Relaxed structures from a DFT study of interstitial H near the interface of ZrO2/SiO2 on Si(001)

They can include metastable forms and reference structures, such as a clean host or a free molecule. Learned potentials proposed many of the starting structures, and made any amorphous part.

A periodic cell (H5O130Si122Zr33, charge -1), relaxed in r2SCAN:
290
Lattice="10.8885 0 0 0 10.8885 0 1.0815 -0.3679 38.1182" pbc="T T T"
O 2.877 2.752 0.133
O 8.349 8.128 0.202
Si 4.052 3.883 0.289
Si 9.484 9.293 0.285
Si 1.618 1.754 0.43
Si 2.038 7.07 0.393
Si 4.137 9.403 0.436
Si 7.228 6.992 0.518
Si 7.533 1.823 0.584
Si 9.208 3.595 0.625
Si 0.282 8.175 1.545
Si 2.853 0.072 1.624
Si 5.7 2.825 1.649
Si 8.505 0.044 1.731
Si 3.05 5.479 1.74
Si 8.339 5.405 1.813
Si 5.663 8.217 1.767
Si 0.131 2.782 1.874
Si 4.297 1.425 2.97
Si 9.837 6.813 2.993
Si 1.555 9.555 3.016
Si 1.586 4.177 3.099
Si 4.366 6.821 3.147
Si 7.063 9.597 3.067
Si 9.807 1.313 3.216
Si 6.95 4.129 3.176
Si 5.659 0.086 4.371
Si 2.952 2.758 4.403
Si 2.935 8.203 4.406
Si 8.468 8.19 4.356
Si 0.282 -0.037 4.515
Si 8.366 2.729 4.459
Si 0.238 5.509 4.466
Si 5.663 5.489 4.559
Si 4.299 9.621 5.724
Si 1.625 1.382 5.818
Si 7.003 1.387 5.811
Si 4.273 4.099 5.835
Si 9.745 4.107 5.803
Si 7.144 6.849 5.763
Si 1.594 6.861 5.815
Si 9.763 9.513 5.825
Si 5.867 8.394 6.941
Si 8.389 0.018 7.139
Si 2.968 0.025 7.186
Si 0.206 2.717 7.156
Si 5.651 2.737 7.173
Si 2.857 5.415 7.155
Si 8.405 5.464 7.19
Si 0.22 8.166 7.197
H 4.948 7.429 7.8
Si 9.723 1.361 8.517
Si 1.539 4.086 8.532
Si 7.016 4.092 8.529
Si 1.584 9.539 8.531
Si 7.072 9.588 8.545
Si 4.322 1.378 8.559
Si 9.75 6.811 8.573
Si 3.97 6.482 8.879
Si 5.688 0.021 9.9
Si 11.057 -0.027 9.862
Si 8.348 2.705 9.883
Si 2.957 2.774 9.87
Si 11.095 5.442 9.919
Si 8.365 8.167 9.907
Si 5.666 5.378 9.962
Si 2.893 8.196 9.958
Si 1.565 1.369 11.113
Si 9.675 4.085 11.233
Si 4.355 9.533 11.247
Si 7.022 1.352 11.327
Si 4.313 4.062 11.341
Si 1.548 6.817 11.287
Si 6.989 6.812 11.267
Si 9.691 9.533 11.306
Si 2.962 0.074 12.448
Si 11.056 2.649 12.463
Si 2.956 5.502 12.626
Si 8.329 5.452 12.618
Si 11.061 8.168 12.643
Si 8.318 -0.046 12.729
Si 5.671 2.683 12.727
Si 5.668 8.164 12.674
Si 1.527 4.03 13.748
Si 1.656 9.593 13.785
Si 4.271 1.278 13.998
Si 9.777 1.313 13.961
Si 9.706 6.798 13.996
Si 7.009 4.105 14.075
Si 4.235 6.891 14.084
Si 6.993 9.468 14.193
Si 2.613 2.502 15.107
Si 10.935 5.167 15.112
Si 0.551 0.174 15.199
Si 8.728 2.958 15.228
Si 3.261 8.744 15.252
Si 5.075 10.361 15.291
Si 5.835 5.75 15.352
Si 8.216 7.829 15.506
O 1.542 1.392 15.664
O 9.852 4.062 15.733
O 7.017 6.771 15.835
H 0.838 5.794 16.195
O 3.051 3.317 16.449
O 8.172 2.188 16.566
O 11.188 10.235 16.603
H 5.351 -0.11 16.698
O 2.468 8.616 16.723
O 5.092 5.384 16.762
O 8.887 8.097 16.997
Si 1.272 9.342 17.565
Si 2.583 3.37 17.993
O 6.478 3.559 17.961
O 10.016 5.912 18.026
Si 7.861 2.722 18.057
O 1.063 3.974 18.119
Si 5.299 4.645 18.17
Si 9.768 7.503 18.23
O 11.207 8.24 18.272
O 2.659 1.886 18.609
O 9.225 3.471 18.558
O 3.818 4.191 18.688
Si 10.499 4.5 18.677
O 1.964 10.24 18.724
O 7.458 1.511 19.025
O 5.912 5.585 19.344
Si 2.061 0.738 19.556
O 8.987 7.737 19.665
O 11.451 1.243 19.947
O 6.642 10.096 20.027
Si 7.531 0.554 20.306
O 10.734 4.762 20.251
O 9.12 0.238 20.499
O 2.94 0.558 20.9
Si 6.371 5.201 20.851
Si 10.385 1.014 21.114
O 7.825 4.559 21.114
Si 9.193 8.003 21.256
Zr 5.963 8.814 21.355
O 5.298 4.147 21.498
O 6.352 6.662 21.571
O 10.386 8.953 21.595
O 7.078 1.217 21.701
O 3.263 5.741 21.75
O 10.024 2.405 21.931
Zr 9.724 4.465 21.862
O 4.113 8.225 21.958
O 9.329 6.604 22.126
O 7.853 8.595 22.074
O 2.864 3.131 22.209
Si 3.908 4.347 22.264
O 1.525 7.64 22.251
O 11.034 0.272 22.407
Si 3.004 7.161 22.464
O 5.338 10.306 22.632
Zr 3.171 1.013 22.82
O 11.3 4.807 23.205
Zr 0.67 9.21 23.19
Zr 7.58 6.637 23.393
O 2.561 9.943 23.361
Zr 6.593 0.854 23.605
O 4.911 1.965 23.662
O 1.612 1.795 23.818
O 3.868 4.567 23.923
O 6.465 5.012 23.926
Zr 10.431 1.529 24.044
O 8.858 4.871 24.004
O 8.416 1.997 24.08
O 3.334 7.183 24.132
O 5.879 7.62 24.12
Zr 1.855 3.815 24.226
Zr 4.423 9.2 24.219
Zr 10.425 6.016 24.82
O 11.456 7.83 24.777
O 10.635 10.597 24.84
O 8.723 7.461 24.861
O 6.241 10.141 24.961
Zr 7.519 3.619 25.136
Zr 5.027 5.935 25.091
O 3.725 0.31 25.157
O 10.985 3.087 25.334
O 6.591 1.676 25.637
O 1.38 5.465 25.559
Zr 4.532 2.206 25.808
O 2.704 3.027 25.998
O 5.594 4.018 26.064
Zr 2.132 7.306 26.134
O 3.723 8.744 26.137
O 6.699 6.28 26.44
O 3.755 6.018 26.641
O 8.587 9.775 26.619
O 9.781 6.004 26.705
Zr 6.778 -0.222 26.859
Zr 8.294 7.601 26.875
Zr 10.507 10.407 26.914
O 1.471 0.787 26.999
O 8.005 3.752 27.042
O 1.289 9.128 27.003
Zr 3.04 10.466 27.017
O 9.927 1.464 27.143
Zr 0.939 2.739 27.242
O 4.734 0.876 27.463
O 6.479 8.828 27.693
Zr 6.503 4.912 28.021
O 9.984 7.976 28.119
O 1.863 6.85 28.191
O 7.284 1.128 28.321
O 10.401 3.936 28.329
Zr 8.903 2.487 28.549
O 2.253 3.76 28.454
O 4.901 3.678 28.611
Zr 3.363 5.467 28.645
O 8.03 6.197 28.68
Zr 9.969 5.888 28.881
O 5.213 6.397 28.998
O 2.82 9.659 29.002
O 10.618 10.35 29.033
Zr 0.85 8.532 29.129
Zr 5.609 1.868 29.352
O 0.871 1.888 29.528
Zr 5.784 8.334 29.549
O 7.305 3.468 29.559
O 5.414 10.504 29.835
O 3.712 1.503 30.025
O 11.041 6.989 30.278
Zr 2.336 2.967 30.367
O 9.24 1.864 30.463
O 2.855 5.122 30.534
O 7.403 8.225 30.557
Zr 3.587 10.356 30.684
Zr 10.887 0.497 30.77
O 9.559 4.66 30.918
O 4.434 8.484 31.085
O 0.984 9.393 31.051
O 5.849 2.499 31.418
Zr 7.923 3.255 31.579
O 1.952 0.901 31.792
O 1.054 3.688 31.87
Si 7.71 8.427 32.13
O 3.526 3.4 32.234
Si 10.58 4.52 32.151
O 7.075 4.961 32.254
Zr 11.177 7.915 32.336
O 2.423 7.23 32.45
O 9.176 7.884 32.407
O 9.872 0.076 32.478
O 7.442 9.972 32.509
Si 4.842 2.609 32.696
Zr 2.527 5.194 32.661
O 7.816 1.721 32.831
O 11.229 5.845 32.796
O 3.188 9.86 32.894
O 6.516 7.605 32.955
Si 8.4 0.254 33.125
O 4.263 1.133 33.081
Si 2.746 0.504 33.177
O 4.743 5.953 33.175
Zr 4.082 7.986 33.177
O 9.764 3.624 33.271
Si 6.39 5.954 33.295
O 5.452 3.324 34.03
O 11.208 8.745 34.142
O 1.925 0.804 34.501
O 2.417 5.226 34.625
O 8.256 0.08 34.747
O 7.208 5.844 34.702
Si 9.99 3.461 34.928
O 3.406 7.634 35.027
O 11.514 2.904 35.265
O 8.793 2.528 35.447
O 9.261 7.489 35.435
O 3.491 2.565 35.508
O 9.651 4.934 35.492
Si 1.962 1.975 35.635
Si 5.119 2.819 35.563
Si 10.753 8.164 35.573
O 6.204 1.591 35.719
Si 8.497 6.078 35.678
Si 2.431 6.473 35.656
Si 7.817 1.262 35.761
O 11.816 7.002 35.944
O 5.444 3.836 36.795
O 10.811 9.256 36.801
O 1.881 1.284 37.097
O 2.876 5.902 37.108
O 7.872 6.021 37.174
O 8.172 0.801 37.255
H 5.87 9.611 37.345
H 10.774 3.65 37.413
O 4.155 7.886 38.059

A periodic cell (H5O130Si122Zr33, net moment 1 μB), relaxed in r2SCAN:
290
Lattice="10.8885 0 0 0 10.8885 0 1.0815 -0.3679 38.1182" pbc="T T T"
O 2.855 2.741 0.158
O 8.314 8.129 0.221
Si 4.032 3.869 0.299
Si 9.458 9.285 0.289
Si 1.593 1.743 0.431
Si 2.002 7.056 0.395
Si 4.101 9.393 0.43
Si 7.2 6.982 0.514
Si 7.512 1.813 0.579
Si 9.185 3.59 0.619
Si 2.826 0.06 1.629
Si 0.245 8.162 1.558
Si 8.482 0.042 1.738
Si 5.674 2.792 1.662
Si 3.021 5.47 1.743
Si 8.312 5.395 1.813
Si 5.631 8.204 1.759
Si 0.101 2.772 1.872
Si 4.273 1.389 2.99
Si 9.794 6.803 3.008
Si 1.529 9.542 3.017
Si 1.554 4.164 3.098
Si 4.337 6.817 3.144
Si 7.027 9.591 3.057
Si 9.786 1.311 3.223
Si 6.929 4.107 3.17
Si 5.624 0.037 4.402
Si 2.928 2.746 4.399
Si 2.91 8.201 4.408
Si 8.417 8.187 4.362
Si 0.257 -0.041 4.519
Si 8.345 2.723 4.473
Si 0.204 5.5 4.473
Si 5.638 5.463 4.539
Si 1.593 1.393 5.816
Si 6.982 1.36 5.805
Si 4.253 4.084 5.829
Si 9.712 4.117 5.814
Si 1.576 6.85 5.805
Si 7.035 6.878 5.763
Si 9.737 9.502 5.819
Si 4.267 9.569 5.786
Si 8.363 -0.004 7.142
Si 5.655 8.206 7.138
Si 2.937 0.036 7.19
Si 5.632 2.715 7.161
Si 11.086 2.749 7.167
Si 2.914 5.475 7.164
Si 0.22 8.166 7.185
Si 8.3 5.543 7.297
H 7.241 6.518 8.064
Si 9.73 1.347 8.508
Si 1.577 4.108 8.525
Si 4.319 6.8 8.512
Si 1.583 9.524 8.534
Si 7.039 9.529 8.527
Si 4.32 1.369 8.56
Si 6.99 4.018 8.562
Si 9.8 6.822 8.596
Si 5.707 0.009 9.897
Si 11.067 -0.031 9.868
Si 8.363 2.671 9.901
Si 2.965 2.777 9.875
Si 5.656 5.422 9.9
Si 11.127 5.43 9.93
Si 2.968 8.166 9.883
Si 8.39 8.172 9.918
Si 1.568 1.375 11.112
Si 9.69 4.077 11.233
Si 4.362 9.527 11.231
Si 7.029 1.34 11.334
Si 4.316 4.103 11.321
Si 1.602 6.818 11.261
Si 7.002 6.802 11.253
Si 9.708 9.54 11.315
Si 2.975 0.079 12.439
Si 11.066 2.651 12.475
Si 8.345 5.453 12.619
Si 11.116 8.17 12.617
Si 5.681 2.721 12.699
Si 2.968 5.509 12.658
Si 5.69 8.171 12.663
Si 8.334 -0.044 12.752
Si 1.532 4.033 13.76
Si 1.677 9.601 13.786
Si 4.286 1.302 13.975
Si 9.792 1.323 13.977
Si 9.742 6.809 13.974
Si 7.019 4.11 14.075
Si 4.266 6.912 14.089
Si 7.005 9.469 14.199
Si 2.631 2.508 15.112
Si 10.944 5.179 15.122
Si 0.566 0.177 15.207
Si 8.735 2.965 15.242
Si 3.284 8.763 15.262
Si 5.099 10.39 15.286
Si 5.857 5.757 15.358
Si 8.247 7.837 15.503
O 1.577 1.38 15.661
O 9.847 4.085 15.733
O 7.073 6.749 15.816
H 0.849 5.809 16.2
O 3.065 3.324 16.45
O 8.183 2.192 16.574
O 11.201 10.234 16.602
H 5.375 -0.066 16.687
O 2.49 8.631 16.725
O 5.108 5.41 16.766
O 8.915 8.104 16.989
Si 1.288 9.349 17.573
O 6.487 3.573 17.945
Si 2.593 3.382 17.997
O 10.029 5.919 18.024
Si 7.867 2.733 18.066
O 1.071 3.984 18.112
Si 5.311 4.659 18.173
Si 9.785 7.51 18.235
O 11.227 8.242 18.273
O 2.667 1.898 18.611
O 9.234 3.482 18.558
O 3.828 4.207 18.683
Si 10.509 4.508 18.683
O 1.977 10.254 18.724
O 7.455 1.53 19.036
O 5.927 5.594 19.345
Si 2.067 0.751 19.559
O 8.999 7.75 19.662
O 0.567 1.252 19.945
O 6.642 10.111 20.033
Si 7.532 0.567 20.316
O 10.747 4.769 20.254
O 9.122 0.253 20.5
O 2.947 0.566 20.9
Si 6.38 5.212 20.856
Si 10.39 1.024 21.116
O 7.833 4.569 21.115
Si 9.2 8.014 21.257
Zr 5.968 8.828 21.365
O 5.303 4.158 21.496
O 6.359 6.676 21.571
O 10.391 8.966 21.595
O 7.079 1.227 21.712
O 3.268 5.753 21.743
O 10.03 2.415 21.933
Zr 9.731 4.475 21.866
O 4.12 8.237 21.964
O 9.334 6.615 22.123
O 7.86 8.608 22.074
O 2.871 3.139 22.207
Si 3.911 4.359 22.26
O 1.53 7.652 22.25
O 11.044 0.282 22.406
Si 3.009 7.17 22.464
O 5.329 10.325 22.643
Zr 3.174 1.021 22.819
O 11.308 4.816 23.207
Zr 0.675 9.218 23.192
Zr 7.588 6.647 23.394
O 2.566 9.953 23.367
Zr 6.59 0.865 23.615
O 4.902 1.972 23.681
O 1.621 1.803 23.819
O 3.87 4.582 23.918
O 6.473 5.022 23.924
Zr 10.437 1.537 24.044
O 8.866 4.878 24.001
O 8.419 2.005 24.085
O 3.338 7.192 24.133
O 5.884 7.631 24.122
Zr 1.862 3.825 24.227
Zr 4.427 9.204 24.223
Zr 10.43 6.021 24.825
O 11.462 7.834 24.779
O 10.638 10.605 24.839
O 8.729 7.465 24.865
O 6.249 10.148 24.963
Zr 7.529 3.629 25.138
Zr 5.032 5.941 25.088
O 3.73 0.311 25.175
O 10.992 3.092 25.335
O 6.597 1.68 25.646
O 1.386 5.467 25.564
Zr 4.546 2.212 25.834
O 2.717 3.027 25.992
O 5.6 4.02 26.053
Zr 2.138 7.307 26.135
O 3.726 8.748 26.14
O 6.705 6.277 26.441
O 3.762 6.019 26.64
O 8.596 9.772 26.622
O 9.782 6.001 26.707
Zr 6.798 -0.224 26.862
Zr 8.299 7.596 26.881
Zr 10.517 10.412 26.914
O 1.478 0.788 26.998
O 8.008 3.752 27.046
O 1.294 9.128 27.006
Zr 3.04 10.463 27.027
O 9.931 1.466 27.145
Zr 0.941 2.74 27.244
O 4.726 0.879 27.471
O 6.48 8.832 27.695
Zr 6.505 4.911 28.023
O 9.986 7.968 28.127
O 1.87 6.851 28.193
O 7.282 1.126 28.325
O 10.404 3.934 28.332
O 2.259 3.753 28.453
Zr 8.906 2.486 28.555
O 4.91 3.657 28.588
Zr 3.361 5.465 28.643
O 8.031 6.194 28.683
Zr 9.97 5.885 28.889
O 5.213 6.389 28.999
O 2.823 9.658 29.008
O 10.62 10.347 29.031
Zr 0.85 8.529 29.134
Zr 5.611 1.865 29.365
O 0.869 1.885 29.528
O 7.305 3.464 29.565
Zr 5.78 8.331 29.55
O 5.414 10.503 29.839
O 3.714 1.503 30.035
O 11.046 6.984 30.283
Zr 2.332 2.963 30.371
O 9.239 1.861 30.467
O 2.859 5.115 30.534
O 7.396 8.217 30.558
Zr 3.589 10.355 30.692
Zr 10.885 0.493 30.772
O 9.555 4.659 30.92
O 4.434 8.482 31.09
O 0.979 9.391 31.053
O 5.845 2.499 31.427
Zr 7.921 3.253 31.584
O 1.948 0.899 31.795
O 1.049 3.69 31.871
Si 7.703 8.422 32.131
O 3.519 3.397 32.241
Si 10.576 4.52 32.154
O 7.069 4.957 32.256
Zr 11.169 7.914 32.339
O 9.169 7.879 32.409
O 9.868 0.069 32.478
O 2.417 7.23 32.453
O 7.436 9.968 32.507
Si 4.835 2.607 32.702
Zr 2.522 5.194 32.66
O 7.813 1.717 32.835
O 11.223 5.845 32.802
O 3.184 9.858 32.899
O 6.51 7.601 32.958
Si 8.395 0.247 33.123
O 4.258 1.132 33.089
Si 2.74 0.502 33.181
O 4.734 5.95 33.176
Zr 4.075 7.983 33.181
O 9.759 3.621 33.272
Si 6.381 5.95 33.295
O 5.443 3.323 34.039
O 11.198 8.742 34.149
O 1.917 0.801 34.504
O 2.406 5.218 34.626
O 8.25 0.071 34.746
O 7.196 5.838 34.703
Si 9.981 3.456 34.927
O 3.398 7.625 35.034
O 11.505 2.9 35.273
O 9.249 7.483 35.444
O 8.787 2.521 35.452
O 3.482 2.557 35.523
O 9.641 4.926 35.496
Si 1.952 1.971 35.636
Si 5.11 2.811 35.568
Si 10.742 8.158 35.576
O 6.196 1.585 35.723
Si 8.486 6.07 35.675
Si 2.419 6.465 35.656
Si 7.809 1.255 35.755
O 11.806 6.999 35.952
O 5.433 3.82 36.812
O 10.792 9.245 36.811
O 1.863 1.278 37.1
O 2.853 5.887 37.113
O 7.858 6.007 37.173
O 8.159 0.789 37.253
H 5.832 9.598 37.338
H 10.758 3.642 37.41
O 4.105 7.886 38.07

A periodic cell (H5O130Si122Zr33, charge +1), relaxed in r2SCAN:
290
Lattice="10.8885 0 0 0 10.8885 0 1.0815 -0.3679 38.1182" pbc="T T T"
O 2.856 2.725 0.178
O 8.319 8.112 0.238
Si 4.036 3.85 0.286
Si 9.461 9.27 0.277
Si 1.588 1.729 0.414
Si 2 7.031 0.377
Si 4.102 9.372 0.408
Si 7.194 6.971 0.5
Si 7.514 1.796 0.567
Si 9.182 3.577 0.607
Si 0.245 8.142 1.548
Si 2.822 0.035 1.597
Si 8.484 0.022 1.726
Si 5.678 2.778 1.656
Si 3.03 5.454 1.726
Si 8.295 5.377 1.798
Si 5.633 8.2 1.752
Si 0.096 2.756 1.857
Si 4.277 1.349 2.953
Si 9.77 6.791 2.988
Si 1.532 9.527 3.003
Si 1.559 4.148 3.066
Si 4.342 6.802 3.128
Si 7.036 9.573 3.059
Si 9.781 1.294 3.208
Si 6.923 4.099 3.172
Si 2.916 2.691 4.341
Si 5.632 0.028 4.395
Si 0.187 5.472 4.423
Si 2.926 8.191 4.39
Si 8.406 8.164 4.379
Si 8.345 2.704 4.455
Si 5.641 5.476 4.543
Si 0.256 10.828 4.501
Si 4.264 4.013 5.748
Si 1.515 6.874 5.746
Si 1.606 1.36 5.799
Si 6.98 1.366 5.804
Si 9.726 4.088 5.793
Si 7.068 6.829 5.823
Si 9.737 9.496 5.813
Si 4.283 9.553 5.782
Si 2.676 5.243 6.931
Si 8.379 0.012 7.132
Si 11.086 2.704 7.142
Si 5.731 8.258 7.14
Si 2.957 0.026 7.184
Si 5.636 2.73 7.17
Si 8.402 5.453 7.19
Si 11.09 8.164 7.198
H 3.734 6.078 7.776
Si 9.718 1.36 8.517
Si 7.008 4.09 8.522
Si 1.575 9.541 8.522
Si 4.32 1.379 8.556
Si 1.515 4.065 8.558
Si 9.745 6.812 8.572
Si 7.069 9.584 8.556
Si 4.535 7.042 8.749
Si 5.708 0.043 9.912
Si 11.069 -0.013 9.872
Si 8.352 2.717 9.891
Si 2.976 2.785 9.88
Si 11.094 5.456 9.929
Si 2.93 8.236 9.949
Si 8.39 8.19 9.926
Si 5.722 5.436 9.969
Si 1.573 1.39 11.122
Si 9.689 4.091 11.246
Si 7.038 1.373 11.338
Si 4.321 4.115 11.333
Si 1.593 6.815 11.274
Si 7.041 6.84 11.313
Si 9.723 9.548 11.32
Si 4.378 9.571 11.271
Si 2.981 0.114 12.467
Si 11.068 2.663 12.482
Si 11.123 8.181 12.633
Si 8.34 -0.028 12.748
Si 5.692 2.74 12.717
Si 2.975 5.523 12.668
Si 8.373 5.467 12.658
Si 5.696 8.197 12.696
Si 1.536 4.045 13.764
Si 1.685 9.617 13.794
Si 4.295 1.329 14.001
Si 9.795 1.334 13.982
Si 9.762 6.828 14.008
Si 7.025 4.129 14.097
Si 4.266 6.93 14.104
Si 7.015 9.498 14.218
Si 2.631 2.528 15.129
Si 10.961 5.189 15.146
Si 0.566 0.186 15.216
Si 8.74 2.97 15.259
Si 3.287 8.781 15.278
Si 5.105 10.411 15.307
Si 5.855 5.775 15.377
Si 8.253 7.86 15.524
O 1.578 1.392 15.653
O 9.86 4.089 15.726
O 7.07 6.776 15.805
H 0.881 5.804 16.22
O 3.051 3.353 16.457
O 8.191 2.191 16.579
O 11.201 10.239 16.602
H 5.382 -0.043 16.706
O 2.486 8.642 16.726
O 5.102 5.435 16.775
O 8.915 8.123 17.001
Si 1.286 9.36 17.587
O 6.484 3.585 17.907
Si 2.586 3.397 18.014
O 10.028 5.929 18.011
Si 7.86 2.744 18.074
O 1.065 3.998 18.117
Si 5.313 4.668 18.18
Si 9.784 7.516 18.251
O 11.227 8.249 18.273
O 9.228 3.498 18.549
O 2.665 1.907 18.605
O 3.829 4.218 18.686
Si 10.503 4.523 18.695
O 1.981 10.269 18.72
O 7.433 1.549 19.041
O 5.941 5.594 19.344
Si 2.07 0.764 19.569
O 8.994 7.752 19.666
O 0.569 1.261 19.945
O 6.64 10.117 20.027
Si 7.528 0.573 20.317
O 10.738 4.792 20.258
O 9.123 0.268 20.476
O 2.955 0.574 20.899
Si 6.385 5.219 20.864
Si 10.386 1.032 21.113
O 7.835 4.569 21.112
Si 9.198 8.022 21.264
Zr 5.966 8.839 21.371
O 5.303 4.165 21.493
O 6.365 6.685 21.568
O 10.396 8.971 21.58
O 7.084 1.226 21.716
O 3.267 5.757 21.738
O 10.027 2.424 21.926
Zr 9.728 4.481 21.879
O 4.119 8.24 21.953
O 9.33 6.623 22.126
O 7.861 8.622 22.077
O 2.874 3.142 22.205
O 1.53 7.657 22.243
Si 3.911 4.365 22.259
O 11.03 0.286 22.403
Si 3.008 7.175 22.459
O 5.323 10.334 22.644
Zr 3.18 1.026 22.827
O 11.31 4.823 23.206
Zr 0.675 9.221 23.188
Zr 7.587 6.658 23.401
O 2.563 9.958 23.361
Zr 6.59 0.869 23.622
O 4.904 1.98 23.686
O 1.618 1.806 23.813
O 3.869 4.59 23.915
O 6.474 5.03 23.92
Zr 10.435 1.538 24.045
O 8.866 4.882 23.997
O 8.418 2.011 24.083
O 3.338 7.198 24.127
O 5.882 7.639 24.118
Zr 1.863 3.828 24.225
Zr 4.422 9.21 24.225
Zr 10.43 6.024 24.827
O 11.463 7.836 24.773
O 10.638 10.606 24.835
O 8.731 7.47 24.868
O 6.246 10.151 24.963
Zr 7.528 3.633 25.137
Zr 5.031 5.946 25.085
O 3.726 0.315 25.17
O 10.991 3.096 25.331
O 6.598 1.682 25.649
O 1.386 5.469 25.564
Zr 4.547 2.216 25.839
O 2.716 3.028 25.988
O 5.599 4.024 26.047
Zr 2.136 7.31 26.132
O 3.725 8.752 26.138
O 6.705 6.277 26.437
O 3.761 6.022 26.638
O 8.595 9.772 26.622
O 9.78 5.999 26.708
Zr 6.796 -0.228 26.863
Zr 8.297 7.598 26.883
Zr 10.514 10.414 26.91
O 1.475 0.791 26.995
O 8.005 3.751 27.046
O 1.29 9.129 27.003
Zr 3.037 10.465 27.025
O 9.928 1.468 27.138
Zr 0.937 2.742 27.238
O 4.724 0.875 27.47
O 6.482 8.825 27.693
Zr 6.502 4.91 28.02
O 9.983 7.964 28.128
O 1.867 6.85 28.191
O 7.281 1.122 28.325
O 10.401 3.932 28.332
O 2.257 3.75 28.45
Zr 8.904 2.483 28.551
O 4.908 3.648 28.578
Zr 3.356 5.464 28.636
O 8.026 6.191 28.683
Zr 9.965 5.881 28.886
O 5.209 6.383 28.998
O 2.818 9.655 29.003
O 10.617 10.346 29.027
Zr 0.847 8.527 29.129
Zr 5.609 1.861 29.359
O 0.864 1.882 29.527
Zr 5.78 8.325 29.547
O 7.3 3.459 29.563
O 5.41 10.492 29.832
O 3.713 1.497 30.035
O 11.042 6.981 30.284
Zr 2.33 2.957 30.365
O 9.233 1.856 30.467
O 2.856 5.111 30.53
O 7.396 8.212 30.558
Zr 3.587 10.348 30.685
Zr 10.881 0.489 30.767
O 9.549 4.652 30.923
O 4.432 8.475 31.09
O 0.976 9.387 31.05
O 5.846 2.487 31.426
Zr 7.918 3.245 31.578
O 1.946 0.894 31.793
O 1.048 3.685 31.869
Si 7.699 8.418 32.13
O 3.518 3.392 32.238
Si 10.575 4.515 32.152
O 7.066 4.949 32.255
Zr 11.163 7.907 32.325
O 9.164 7.876 32.417
O 9.867 0.061 32.476
O 2.413 7.225 32.452
O 7.43 9.964 32.507
Zr 2.52 5.189 32.647
Si 4.832 2.6 32.695
O 7.814 1.715 32.846
O 11.219 5.84 32.801
O 3.183 9.852 32.901
O 6.505 7.596 32.957
Si 8.394 0.242 33.118
O 4.254 1.13 33.099
Si 2.738 0.496 33.175
O 4.729 5.943 33.173
Zr 4.072 7.978 33.172
O 9.761 3.615 33.276
Si 6.376 5.945 33.286
O 5.44 3.317 34.036
O 11.203 8.73 34.147
O 1.912 0.797 34.5
O 2.398 5.202 34.621
O 8.254 0.06 34.746
O 7.191 5.832 34.7
Si 9.978 3.449 34.923
O 3.398 7.612 35.038
O 11.501 2.896 35.285
O 3.482 2.548 35.538
O 8.79 2.513 35.466
O 9.635 4.917 35.505
O 9.249 7.475 35.453
Si 1.948 1.967 35.626
Si 5.109 2.798 35.556
Si 2.416 6.45 35.642
Si 10.746 8.143 35.565
Si 7.808 1.245 35.745
O 6.195 1.574 35.724
Si 8.481 6.063 35.663
O 11.807 6.989 35.965
O 5.434 3.803 36.811
O 10.791 9.233 36.809
O 1.857 1.269 37.095
O 2.848 5.862 37.105
O 7.848 6.004 37.166
O 8.148 0.776 37.252
H 5.838 9.572 37.319
H 10.764 3.649 37.41
O 4.11 7.857 38.069
